Relaxed structures from a DFT study of one H2O molecule in porous organosilicate glass (SiCOH) with two methyl groups to three Si (modelled as Si27C18O45H54)

They can include metastable forms, forms that only their symmetry keeps from distorting, and reference structures, such as a clean host or a free molecule. Many lattices were held, and may come from another functional. Learned potentials proposed many of the starting structures, and made any amorphous part.

A cell of the film (18 C, 54 H, 45 O and 27 Si atoms), relaxed in r2SCAN+rVV10:
144
Lattice="12.5733 0.129 0.0919 0.1428 13.7754 0.4231 0.101 0.4051 12.913" pbc="T T T"
Si 7.793 1.087 0.335
C 9.55 1.604 0.309
O 2.669 4.617 0.261
O 0.19 2.277 0.518
H 9.853 5.542 0.589
Si 1.903 5.952 0.74
O 0.471 8.839 0.754
O 6.873 2.294 0.936
O 0.322 5.608 0.958
H 9.931 1.782 1.319
Si 5.314 2.514 1.33
H 10.403 4.017 1.303
Si 11.512 8.735 1.337
O 2.842 10.633 1.317
O 6.166 11.45 1.353
C 10.193 5.068 1.517
O 2.232 1.138 1.671
O 7.745 13.561 1.702
Si 10.092 11.366 1.754
Si 0.751 1.725 1.923
H 5.472 4.877 2.001
O 4.812 1.142 2.071
Si 11.697 5.909 2.143
O 10.955 10.041 2.086
H 9.375 5.113 2.242
H 3.685 6.889 2.163
C 2.63 6.631 2.291
O 8.599 11.162 2.321
Si 7.284 12.142 2.321
O 11.429 7.502 2.369
O 10.802 12.63 2.442
C 5.121 3.949 2.462
Si 3.422 0.486 2.554
O 12.392 0.692 2.614
H 2.089 7.541 2.572
H 4.065 4.078 2.717
Si 2.998 11.179 2.829
O 3.641 12.671 2.77
O 0.822 2.934 2.996
H 8.069 2.841 3.06
H 2.547 5.92 3.119
H 5.025 9.887 3.335
H 5.68 3.794 3.389
O 1.509 11.261 3.487
O 12.178 5.332 3.593
Si 11.404 13.499 3.646
C 4.053 10.037 3.814
O 10.072 0.594 3.886
H 3.566 9.062 3.911
O 3.158 0.819 4.115
C 8.144 2.655 4.135
O 10.953 3.074 4.095
Si 12.388 3.816 4.11
C 6.751 12.337 4.068
H 5.845 12.936 4.17
H 7.368 1.929 4.401
Si 9.806 2.034 4.593
H 6.593 11.37 4.553
H 7.563 12.848 4.599
H 7.929 3.592 4.661
H 4.224 10.43 4.822
O 12.058 12.562 4.787
Si 0.883 11.636 4.945
Si 2.556 0.252 5.519
O 0.448 3.704 5.501
H 12.461 9.59 5.528
O 1.95 12.608 5.702
O 1.455 1.315 6.05
C 0.563 10.143 5.962
O 9.931 1.853 6.196
H 1.491 9.605 6.177
H 4.907 13.242 6.62
Si 0.863 2.674 6.703
H 4.362 0.965 7.04
H 12.673 10.541 7.009
H 10.235 4.84 7.082
H 9.07 12.988 7.124
C 4.096 13.787 7.114
H 3.027 3.677 7.271
O 12.096 2.42 7.627
Si 10.466 2.455 7.611
H 10.729 12.671 7.628
C 2.092 3.482 7.805
H 8.766 4.21 7.851
C 9.859 4.174 7.867
C 9.688 12.665 7.968
H 3.79 13.207 7.988
H 1.716 4.441 8.175
H 9.418 11.634 8.219
H 2.321 2.857 8.676
O 9.925 1.471 8.775
H 10.195 4.57 8.83
H 0.426 13.592 9.077
H 10.531 8.022 9.19
H 1.592 12.253 9.188
H 2.136 13.935 9.335
Si 9.448 13.758 9.427
C 1.329 13.239 9.586
H 5.019 1.516 9.695
O 7.866 13.892 9.779
H 12.511 3.702 9.897
H 4.533 4.138 9.936
H 4.729 13.571 10.045
C 5.049 0.569 10.242
H 3.369 5.456 10.159
C 10.273 7.857 10.24
H 9.187 7.95 10.343
H 10.555 6.833 10.501
C 4.124 4.845 10.663
O 10.227 13.172 10.729
H 11.137 3.18 10.874
C 12.135 3.624 10.92
O 10.714 10.584 10.929
H 4.935 5.509 10.98
H 4.439 0.682 11.145
O 0.189 8.765 11.111
Si 6.918 13.889 11.103
H 12.054 4.634 11.341
Si 11.134 9.057 11.321
Si 1.082 13.201 11.409
O 0.581 0.907 11.519
H 6.906 9.327 11.508
O 2.238 2.947 11.618
Si 10.868 12.033 11.649
O 7.383 1.177 11.743
O 6.993 12.396 11.756
Si 0.696 2.484 11.86
O 2.39 10.03 11.888
O 12.438 12.321 11.906
Si 3.405 3.966 12.11
O 4.66 11.307 12.244
O 2.411 12.659 12.177
Si 1.329 8.879 12.265
O 2.099 7.465 12.446
C 6.984 9.679 12.541
H 9.77 2.932 12.649
Si 3.104 11.277 12.647
Si 6.217 11.34 12.713
H 10.278 1.238 12.763
H 8.044 9.708 12.815
O 4.558 3.124 12.878
O 10.745 8.818 12.902
O 10.108 12.012 13.072
H 6.488 8.946 13.186

A cell of the film with one added H2O (18 C, 56 H, 46 O and 27 Si atoms), relaxed in r2SCAN+rVV10:
147
Lattice="13.3844 -0.1208 0.0651 -0.1024 13.5384 -0.6705 0.1121 -0.6492 11.4552" pbc="T T T"
C 0.877 7.925 0.224
C 7.557 11.941 0.156
O 10.383 12.169 0.184
H 2.684 0.249 0.324
O 6.107 4.762 0.319
H 11.551 5.186 0.343
H 0.483 6.907 0.322
H 7.569 10.86 0.327
H 1.833 12.398 0.436
Si 8.51 2.011 0.515
H 0.091 8.635 0.496
Si 11.841 11.541 0.518
H 6.629 12.34 0.577
H 3.568 12.691 0.623
C 2.59 13.176 0.563
O 12.224 1.343 0.738
H 1.806 4.543 0.655
O 5.069 1.608 0.859
H 1.689 8.012 0.949
Si 9.034 12.73 0.915
O 12.707 12.654 1.344
O 9.103 0.813 1.417
O 11.721 10.21 1.414
O 7.894 3.163 1.469
O 1.293 4.601 1.475
H 1.785 10.478 1.555
Si 6.711 4.265 1.748
H 1.213 3.682 1.771
Si 12.741 0.745 2.143
H 8.2 6.158 2.144
H 2.837 9.247 2.258
O 0.843 1.436 2.405
Si 4.972 1.998 2.435
H 11.048 7.381 2.468
H 9.586 8.38 2.515
C 2.307 10.18 2.468
O 9.109 12.376 2.494
O 5.523 3.525 2.599
Si 2.294 0.718 2.665
C 7.381 5.684 2.693
H 3.056 10.948 2.686
O 3.4 1.904 2.849
H 6.605 6.435 2.868
C 10.55 8.197 3.002
Si 11.575 9.721 2.968
H 7.027 0.838 3.144
O 11.719 1.187 3.307
H 5.598 -0.174 3.443
C 5.982 0.852 3.469
O 13.054 9.42 3.549
H 7.769 5.361 3.663
O 10.882 10.92 3.824
Si 1.167 9.992 3.908
H 1.937 5.231 4.024
H 10.354 7.865 4.025
Si 9.723 12.055 3.966
O 2.201 -0.103 4.071
H 4.702 8.304 4.147
H 5.97 1.187 4.512
H 3.431 4.457 4.554
Si 1.107 12.997 4.608
H 4.659 9.996 4.665
H 7.899 10.59 4.72
O 1.081 11.395 4.728
C 2.396 4.663 4.842
Si 11.785 0.803 4.9
H 1.867 3.705 4.902
O 1.738 8.865 4.928
C 4.602 8.962 5.017
O 13.112 -0.11 5.078
C 8.383 11.499 5.091
O 10.494 -0.127 5.245
H 7.617 12.274 5.184
H 12.62 2.988 5.585
H 12.243 7.583 5.566
H 3.556 2.422 5.73
H 5.459 8.781 5.673
Si 3.021 8.593 5.89
C 11.857 2.296 5.957
H 10.906 2.836 5.995
H 4.201 11.948 5.998
H 8.777 11.292 6.092
H 4.579 1.074 6.225
O 3.017 7.036 6.314
Si 2.275 5.594 6.415
H 5.625 12.894 6.483
C 3.926 1.869 6.596
C 12.309 7.935 6.599
H 12.923 8.84 6.599
O 1.746 0.041 6.671
O 0.706 5.819 6.785
C 4.925 12.116 6.802
H 11.301 8.194 6.939
H 5.494 11.191 6.938
H 12.138 2.027 6.98
H 4.522 2.552 7.21
O 2.881 9.503 7.223
H 11.734 11.897 7.168
H 9.716 0.806 7.384
Si 2.561 1.114 7.567
O 3.025 4.808 7.641
Si 13.027 6.623 7.666
H 11.191 10.338 7.814
O 1.493 2.222 8.098
C 11.514 11.345 8.089
H 8.327 1.567 8.187
H 7.422 3.945 8.19
O 11.804 5.67 8.191
C 9.242 0.988 8.352
O 0.841 10.7 8.367
Si 4.094 12.598 8.377
Si 2.336 10.126 8.605
H 10.683 11.845 8.598
H 8.943 0.021 8.772
O 3.15 0.291 8.843
O 0.413 7.381 8.891
O 10.719 3.358 8.951
O 3.333 11.324 9.04
C 7.49 4.26 9.236
Si 3.257 4.993 9.232
H 7.611 5.349 9.242
Si 12.987 11.291 9.186
O 13.288 3.879 9.32
Si 11.793 4.522 9.342
Si 10.372 1.868 9.501
Si 1.128 2.991 9.473
O 11.78 1.056 9.644
O 4.794 4.77 9.632
O 0.067 12.912 9.566
H 8.396 3.83 9.664
O 2.794 6.462 9.68
O 2.29 9.018 9.782
O 5.549 2.251 10.015
O 2.396 3.845 10.015
Si 1.613 7.544 9.979
O 5.324 -0.42 10.095
Si 5.984 3.826 10.188
H 7.637 11.466 10.532
O 0.756 1.897 10.602
O 12.673 10.492 10.584
Si 12.947 0.689 10.696
Si 5.854 0.89 10.853
O 7.459 0.742 11.02
O 9.739 2.008 11.001
C 11.351 5.211 10.993
H 10.264 5.337 11.061
H 11.816 6.186 11.161

A cell of the film with one added H2O (18 C, 56 H, 46 O and 27 Si atoms), relaxed in r2SCAN+rVV10:
147
Lattice="13.3844 -0.1208 0.0651 -0.1024 13.5384 -0.6705 0.1121 -0.6492 11.4552" pbc="T T T"
H 4.117 7.576 0.017
H 0.462 6.914 0.236
C 0.882 7.924 0.169
C 7.517 11.968 0.198
O 10.348 12.177 0.19
H 11.309 5.283 0.275
H 2.735 0.222 0.378
O 5.993 4.811 0.4
H 0.106 8.645 0.443
H 7.518 10.889 0.383
Si 8.505 2.019 0.503
Si 11.805 11.534 0.504
H 1.85 12.376 0.464
H 6.598 12.38 0.628
C 2.618 13.141 0.61
H 3.587 12.639 0.68
O 12.245 1.342 0.772
H 4.913 6.524 0.779
O 5.123 1.565 0.918
O 4.478 7.383 0.895
H 1.694 7.981 0.896
Si 9.01 12.751 0.934
O 12.687 12.623 1.338
O 9.084 0.837 1.434
O 7.862 3.196 1.411
O 11.685 10.191 1.385
H 1.764 10.436 1.521
Si 6.682 4.267 1.787
Si 12.752 0.713 2.169
H 8.159 6.171 2.168
H 2.837 9.211 2.212
H 11.026 7.366 2.441
C 2.297 10.139 2.428
O 0.853 1.365 2.461
Si 4.995 1.958 2.492
H 9.567 8.365 2.516
O 9.101 12.403 2.513
H 3.044 10.912 2.638
Si 2.312 0.679 2.712
O 5.534 3.492 2.654
C 7.358 5.682 2.731
O 3.422 1.864 2.893
H 6.578 6.425 2.926
Si 11.56 9.708 2.944
C 10.538 8.18 2.987
H 7.059 0.829 3.216
O 11.721 1.149 3.331
H 5.643 -0.198 3.522
C 6.014 0.834 3.54
O 13.044 9.412 3.516
H 7.769 5.354 3.69
O 10.864 10.901 3.803
Si 1.167 9.955 3.874
H 2.146 5.403 3.979
H 10.356 7.843 4.012
Si 9.714 12.041 3.974
O 2.235 -0.131 4.129
H 4.672 8.388 4.067
H 3.578 4.535 4.54
H 5.996 1.178 4.578
H 4.625 10.062 4.63
Si 1.112 12.943 4.632
H 1.968 3.825 4.741
H 7.89 10.568 4.706
O 1.109 11.34 4.73
C 2.534 4.76 4.778
Si 11.802 0.751 4.919
O 1.728 8.811 4.886
C 4.586 9.019 4.959
O 13.113 -0.192 5.067
C 8.374 11.471 5.091
H 7.608 12.246 5.193
O 10.5 -0.158 5.277
H 12.247 7.605 5.528
H 12.702 2.904 5.624
H 5.458 8.834 5.594
H 3.437 2.428 5.715
Si 3.026 8.624 5.854
C 11.917 2.232 5.989
H 10.983 2.8 6.03
H 4.213 11.992 5.998
H 4.456 1.056 6.14
H 8.767 11.251 6.089
O 3.063 7.086 6.347
Si 2.344 5.63 6.38
H 5.622 12.951 6.501
C 3.836 1.855 6.555
C 12.339 7.928 6.569
H 12.959 8.829 6.579
O 1.692 -0.006 6.718
O 0.758 5.808 6.702
C 4.929 12.161 6.809
H 11.342 8.185 6.939
H 5.507 11.24 6.939
H 12.19 1.947 7.01
H 4.469 2.519 7.151
O 2.856 9.57 7.161
H 11.753 12.023 7.176
H 9.746 0.773 7.398
Si 2.506 1.101 7.575
O 3.07 4.829 7.611
Si 13.067 6.59 7.594
H 11.228 10.42 7.72
O 1.438 2.207 8.116
O 11.849 5.619 8.096
C 11.524 11.416 8.06
H 8.358 1.54 8.198
C 9.274 0.963 8.366
H 7.55 3.905 8.361
O 0.82 10.71 8.364
Si 4.082 12.621 8.382
Si 2.324 10.148 8.566
H 10.672 11.869 8.576
H 8.976 0.001 8.794
O 0.451 7.324 8.832
O 3.141 0.315 8.852
O 10.733 3.346 8.938
O 3.317 11.34 9.024
Si 3.284 4.991 9.207
Si 12.976 11.32 9.181
Si 11.794 4.53 9.301
O 13.289 3.896 9.386
C 7.541 4.239 9.403
H 7.665 5.328 9.399
Si 10.397 1.86 9.508
Si 1.132 2.996 9.498
O 4.823 4.779 9.623
O 0.088 12.92 9.595
O 11.81 1.068 9.675
O 2.849 6.47 9.678
O 2.299 9.009 9.716
H 8.409 3.812 9.906
Si 1.632 7.535 9.927
O 2.422 3.847 9.968
O 5.3 -0.412 10.12
O 5.533 2.259 10.094
Si 5.97 3.828 10.254
O 0.775 1.916 10.644
O 12.622 10.499 10.557
H 7.585 11.481 10.573
Si 12.974 0.699 10.733
H 10.203 5.55 10.836
Si 5.857 0.877 10.891
C 11.272 5.314 10.885
O 7.468 0.734 11
O 9.751 2.009 11.004
H 11.81 6.244 11.082

A cell of the film with one added H2O (18 C, 56 H, 46 O and 27 Si atoms), relaxed in r2SCAN+rVV10:
147
Lattice="13.3844 -0.1208 0.0651 -0.1024 13.5384 -0.6705 0.1121 -0.6492 11.4552" pbc="T T T"
H 11.675 6.822 -0.243
C 0.907 7.908 0.201
C 7.542 11.947 0.156
O 10.37 12.138 0.19
O 6.15 4.767 0.307
H 0.491 6.896 0.26
H 7.537 10.867 0.335
H 2.744 0.23 0.373
H 11.27 5.194 0.351
Si 8.519 1.996 0.491
H 0.13 8.621 0.492
Si 11.832 11.518 0.522
H 1.861 12.389 0.471
H 6.617 12.363 0.569
C 2.628 13.154 0.609
H 3.598 12.653 0.679
O 12.245 1.321 0.755
O 5.079 1.608 0.857
H 1.722 7.964 0.925
Si 9.027 12.72 0.914
O 9.114 0.805 1.401
O 11.721 10.175 1.403
O 12.685 12.625 1.368
O 7.925 3.155 1.464
H 1.762 10.463 1.542
Si 6.736 4.267 1.738
H 8.263 6.127 2.136
Si 12.763 0.716 2.155
H 2.827 9.243 2.244
O 0.859 1.377 2.444
Si 4.989 2 2.433
H 9.621 3.711 2.505
H 11.034 7.341 2.523
H 9.586 8.359 2.517
C 2.293 10.174 2.453
O 9.095 12.385 2.497
O 5.541 3.531 2.58
Si 2.323 0.705 2.703
C 7.443 5.66 2.692
H 3.04 10.947 2.66
O 3.425 1.899 2.87
O 10.484 3.864 2.914
H 6.685 6.424 2.892
H 10.887 2.981 2.961
C 10.542 8.183 3.022
Si 11.57 9.703 2.964
H 7.062 0.864 3.146
O 11.724 1.195 3.305
H 5.642 -0.159 3.454
C 6.016 0.871 3.47
H 7.847 5.317 3.649
O 13.051 9.417 3.551
O 10.879 10.917 3.8
Si 1.165 9.987 3.903
H 1.931 5.331 4.037
Si 9.723 12.051 3.96
O 2.244 -0.097 4.125
H 10.327 7.88 4.051
H 4.724 8.339 4.144
H 6.001 1.216 4.51
H 3.428 4.51 4.5
Si 1.11 12.988 4.624
H 4.649 10.032 4.655
H 7.912 10.58 4.729
O 1.094 11.385 4.733
H 1.857 3.766 4.84
C 2.4 4.715 4.814
Si 11.797 0.793 4.903
O 1.746 8.856 4.914
O 13.118 -0.134 5.041
C 4.609 8.998 5.011
C 8.396 11.49 5.098
O 10.502 -0.132 5.238
H 7.627 12.262 5.199
H 12.649 2.971 5.567
H 12.222 7.53 5.56
H 3.462 2.473 5.746
H 5.466 8.835 5.671
C 11.881 2.289 5.949
Si 3.031 8.609 5.882
H 10.936 2.84 5.97
H 4.162 11.986 5.983
H 4.45 1.068 6.137
H 8.8 11.283 6.094
O 3.043 7.055 6.313
Si 2.308 5.608 6.414
H 12.934 8.809 6.548
H 5.581 12.944 6.454
C 3.849 1.872 6.572
C 12.316 7.908 6.582
O 1.68 0.037 6.711
O 0.745 5.815 6.81
C 4.894 12.157 6.779
H 11.318 8.179 6.94
H 5.473 11.237 6.904
H 12.158 2.032 6.976
H 4.498 2.507 7.181
O 2.878 9.523 7.211
H 11.726 11.974 7.207
H 9.767 0.779 7.38
Si 2.505 1.127 7.582
O 3.085 4.809 7.612
Si 13.046 6.618 7.667
H 11.232 10.37 7.779
O 1.44 2.231 8.127
C 11.523 11.374 8.101
H 8.378 1.548 8.173
H 7.434 3.926 8.172
O 11.834 5.66 8.2
C 9.29 0.968 8.346
O 0.839 10.701 8.369
Si 4.077 12.624 8.366
Si 2.339 10.139 8.598
H 10.677 11.824 8.631
H 8.988 0.005 8.77
O 3.13 0.316 8.851
O 10.75 3.348 8.949
O 0.421 7.408 8.882
O 3.329 11.343 9.029
C 7.513 4.244 9.215
Si 3.289 4.996 9.21
H 7.651 5.331 9.215
Si 12.998 11.305 9.194
O 13.294 3.909 9.428
Si 11.792 4.533 9.368
Si 10.41 1.858 9.496
Si 1.139 3.01 9.518
H 8.415 3.803 9.642
O 4.826 4.796 9.63
O 2.811 6.471 9.632
O 0.103 12.916 9.582
O 11.821 1.06 9.662
O 2.31 9.027 9.773
O 5.553 2.264 10.014
O 2.434 3.851 9.984
Si 1.637 7.55 9.955
O 5.316 -0.403 10.079
Si 6.005 3.836 10.176
H 7.63 11.464 10.529
O 0.785 1.91 10.649
O 12.674 10.498 10.586
Si 12.985 0.693 10.719
Si 5.85 0.899 10.845
H 10.185 5.49 10.916
O 7.457 0.744 11.007
O 9.752 1.995 10.988
C 11.252 5.249 10.976

A cell of the film with one added H2O (18 C, 56 H, 46 O and 27 Si atoms), relaxed in r2SCAN+rVV10:
147
Lattice="13.3844 -0.1208 0.0651 -0.1024 13.5384 -0.6705 0.1121 -0.6492 11.4552" pbc="T T T"
O 6.244 4.783 0.205
H 0.459 6.848 0.216
C 0.895 7.853 0.195
C 7.536 11.955 0.193
O 10.365 12.138 0.227
H 11.319 5.247 0.327
H 2.705 0.211 0.374
H 7.524 10.877 0.388
Si 8.512 2.012 0.521
H 0.135 8.572 0.514
Si 11.835 11.526 0.537
H 1.851 12.374 0.509
H 2.689 4.887 0.615
H 6.613 12.382 0.599
C 2.609 13.153 0.623
H 3.587 12.668 0.691
O 12.224 1.338 0.794
O 5.078 1.565 0.846
H 1.715 7.844 0.915
Si 9.023 12.732 0.943
O 9.113 0.812 1.412
O 2.998 5.363 1.4
O 11.744 10.181 1.419
O 12.696 12.633 1.37
O 7.875 3.138 1.497
H 1.738 10.419 1.534
Si 6.725 4.293 1.676
H 3.574 4.736 1.861
Si 12.745 0.722 2.191
H 8.235 6.148 2.152
H 2.781 9.168 2.21
Si 4.973 2.033 2.4
C 2.286 10.117 2.431
O 0.844 1.391 2.464
O 5.446 3.603 2.453
H 11.099 7.352 2.489
H 9.626 8.333 2.499
O 9.087 12.411 2.531
H 3.062 10.867 2.613
Si 2.309 0.719 2.706
C 7.37 5.701 2.65
O 3.411 1.922 2.839
H 6.603 6.474 2.762
C 10.582 8.166 3.007
Si 11.582 9.708 2.977
H 7.075 0.997 3.174
O 11.718 1.155 3.357
H 5.678 -0.039 3.538
C 6.03 0.999 3.499
H 7.683 5.38 3.648
O 13.054 9.444 3.591
O 10.847 10.896 3.808
Si 1.191 9.97 3.909
H 2.045 5.332 3.996
H 10.369 7.841 4.029
Si 9.707 12.042 3.988
O 2.256 -0.066 4.138
H 4.737 8.311 4.184
H 6.003 1.396 4.519
H 3.485 4.485 4.566
Si 1.138 12.975 4.634
H 4.658 10.008 4.681
H 7.878 10.578 4.73
O 1.183 11.372 4.738
H 1.881 3.772 4.801
C 2.441 4.713 4.809
Si 11.812 0.741 4.94
O 1.757 8.829 4.917
C 4.616 8.978 5.044
O 13.123 -0.208 5.061
C 8.371 11.477 5.114
H 7.611 12.257 5.224
O 10.508 -0.167 5.295
H 12.206 7.59 5.568
H 12.729 2.879 5.66
H 5.468 8.82 5.714
H 3.456 2.47 5.784
Si 3.031 8.592 5.903
C 11.94 2.211 6.023
H 4.143 11.944 5.992
H 11.012 2.787 6.071
H 8.769 11.252 6.108
H 4.463 1.076 6.165
O 3.046 7.039 6.344
Si 2.291 5.602 6.405
H 5.556 12.927 6.432
C 3.855 1.871 6.605
C 12.313 7.942 6.597
H 12.944 8.835 6.574
O 1.689 0.039 6.723
O 0.718 5.826 6.754
C 4.886 12.132 6.774
H 5.483 11.222 6.893
H 12.213 1.916 7.042
H 11.322 8.221 6.97
H 4.499 2.512 7.214
O 2.855 9.508 7.227
H 11.75 12.01 7.213
H 9.775 0.763 7.424
Si 2.517 1.11 7.61
O 3.014 4.781 7.625
Si 13.04 6.623 7.646
H 11.248 10.405 7.772
H 7.299 3.871 8.007
C 11.536 11.407 8.102
H 8.368 1.529 8.188
O 1.455 2.212 8.169
O 11.824 5.656 8.163
C 9.284 0.962 8.381
O 0.847 10.733 8.392
Si 4.092 12.596 8.371
Si 2.334 10.134 8.616
H 10.684 11.856 8.623
H 8.986 0.002 8.815
O 3.14 0.287 8.871
O 0.425 7.377 8.872
O 10.735 3.354 8.956
C 7.455 4.195 9.04
H 7.598 5.282 9.023
O 3.353 11.316 9.046
Si 3.269 4.996 9.21
Si 12.999 11.33 9.212
Si 11.785 4.541 9.342
H 8.383 3.755 9.405
O 13.287 3.914 9.401
Si 10.392 1.871 9.528
Si 1.124 3.012 9.536
O 4.808 4.759 9.589
O 2.823 6.478 9.625
O 0.095 12.94 9.618
O 11.804 1.077 9.702
O 2.28 9.022 9.79
O 5.54 2.238 10.01
O 2.408 3.871 10.029
Si 1.629 7.534 9.96
O 5.348 -0.43 10.066
Si 6.011 3.81 10.102
O 12.661 10.509 10.591
H 7.627 11.456 10.564
O 0.757 1.941 10.689
Si 12.965 0.71 10.761
Si 5.864 0.877 10.838
C 11.258 5.283 10.944
H 10.181 5.486 10.904
O 7.469 0.75 11.012
O 9.735 2.037 11.018
H 11.769 6.227 11.15

A cell of the film with one added H2O (18 C, 56 H, 46 O and 27 Si atoms), relaxed in r2SCAN+rVV10:
147
Lattice="13.3844 -0.1208 0.0651 -0.1024 13.5384 -0.6705 0.1121 -0.6492 11.4552" pbc="T T T"
H 11.768 6.778 -0.21
O 6.237 4.772 0.228
C 7.527 11.932 0.179
O 10.363 12.114 0.197
C 1.022 7.8 0.349
H 2.718 0.224 0.35
H 11.414 5.129 0.362
H 0.59 6.793 0.359
H 7.521 10.852 0.358
Si 8.514 1.995 0.501
Si 11.842 11.518 0.495
H 1.882 12.385 0.505
H 6.612 12.349 0.614
C 2.632 13.175 0.605
H 0.277 8.501 0.737
H 3.615 12.702 0.678
O 12.224 1.327 0.765
O 5.094 1.608 0.863
Si 9.022 12.707 0.916
H 1.882 7.785 1.022
O 12.698 12.625 1.336
O 9.111 0.785 1.381
O 11.769 10.166 1.369
O 7.888 3.117 1.486
H 1.883 10.386 1.544
Si 6.761 4.29 1.69
H 8.304 6.129 2.103
Si 12.746 0.713 2.162
H 2.917 9.177 2.315
O 0.842 1.392 2.435
Si 4.977 2.068 2.416
O 5.485 3.625 2.498
H 11.185 7.333 2.459
H 9.691 8.28 2.495
C 2.39 10.122 2.476
O 9.09 12.387 2.503
C 7.454 5.693 2.635
Si 2.318 0.745 2.683
H 3.14 10.894 2.674
O 3.407 1.958 2.832
H 4.212 5.489 2.824
H 6.69 6.464 2.776
Si 11.627 9.702 2.932
C 10.661 8.139 2.983
O 4.097 6.413 3.09
H 7.058 0.988 3.184
O 11.714 1.144 3.325
H 5.644 -0.025 3.549
C 6.013 1.007 3.512
O 13.107 9.472 3.539
H 7.802 5.369 3.621
O 10.873 10.88 3.76
Si 1.231 9.994 3.906
H 3.831 6.371 4.02
H 10.474 7.813 4.011
Si 9.723 12.013 3.953
O 2.267 -0.047 4.112
H 1.566 4.961 4.164
H 4.794 8.506 4.21
H 5.996 1.404 4.532
H 3.085 4.156 4.566
Si 1.151 13.003 4.611
H 7.906 10.534 4.693
O 1.199 11.401 4.726
Si 11.805 0.736 4.909
H 4.601 10.139 4.863
O 13.134 -0.185 5.038
C 2.116 4.462 4.969
O 1.743 8.861 4.952
C 4.609 9.078 5.125
C 8.398 11.431 5.083
H 1.569 3.55 5.231
H 7.635 12.206 5.206
O 10.517 -0.193 5.264
H 12.62 2.927 5.598
H 12.187 7.684 5.739
H 5.449 8.906 5.806
H 3.566 2.498 5.885
Si 3.027 8.534 5.893
C 11.89 2.211 5.991
O 3.098 6.913 6.043
H 4.296 12.05 5.959
H 10.93 2.728 6.074
H 8.805 11.197 6.072
H 4.529 1.062 6.217
Si 2.25 5.572 6.428
H 5.675 13.008 6.529
O 1.705 0.078 6.691
C 3.933 1.85 6.683
H 12.968 8.921 6.724
C 12.318 8.043 6.764
C 4.996 12.191 6.79
O 0.758 5.981 6.904
H 5.593 11.279 6.886
H 12.217 1.934 6.998
H 11.882 12.057 7.139
H 11.339 8.34 7.151
H 4.581 2.442 7.336
O 2.794 9.22 7.345
H 9.799 0.741 7.413
Si 2.548 1.091 7.627
O 3.055 4.838 7.643
H 11.287 10.482 7.688
Si 13.033 6.708 7.8
H 7.313 3.836 8.038
C 11.615 11.467 8.024
H 8.395 1.536 8.155
O 1.507 2.209 8.187
O 11.82 5.7 8.24
C 9.303 0.96 8.362
O 0.903 10.729 8.39
Si 4.121 12.561 8.37
H 10.772 11.96 8.518
Si 2.352 10.055 8.653
H 8.988 0.01 8.807
O 3.116 0.204 8.871
O 10.736 3.366 8.959
H 7.596 5.271 9.025
O 3.435 11.215 8.967
C 7.456 4.185 9.065
O 0.367 7.405 9.081
Si 3.278 5.028 9.239
Si 13.042 11.347 9.175
H 8.381 3.754 9.448
O 13.3 3.896 9.354
Si 11.803 4.53 9.369
Si 10.405 1.871 9.513
Si 1.151 3.021 9.541
O 4.814 4.79 9.632
O 2.827 6.517 9.641
O 11.825 1.088 9.678
O 2.256 9.052 9.923
O 5.524 2.243 10.007
O 2.409 3.905 10.03
O 5.316 -0.436 10.115
Si 6.005 3.813 10.123
Si 1.643 7.545 10.088
O 0.235 -0.584 10.264
O 12.66 10.525 10.54
H 7.59 11.451 10.554
Si 12.984 0.717 10.741
O 0.766 1.957 10.694
Si 5.853 0.887 10.847
O 7.462 0.752 10.989
O 9.743 2.016 11.002
C 11.338 5.207 11.019
H 10.266 5.435 11.029
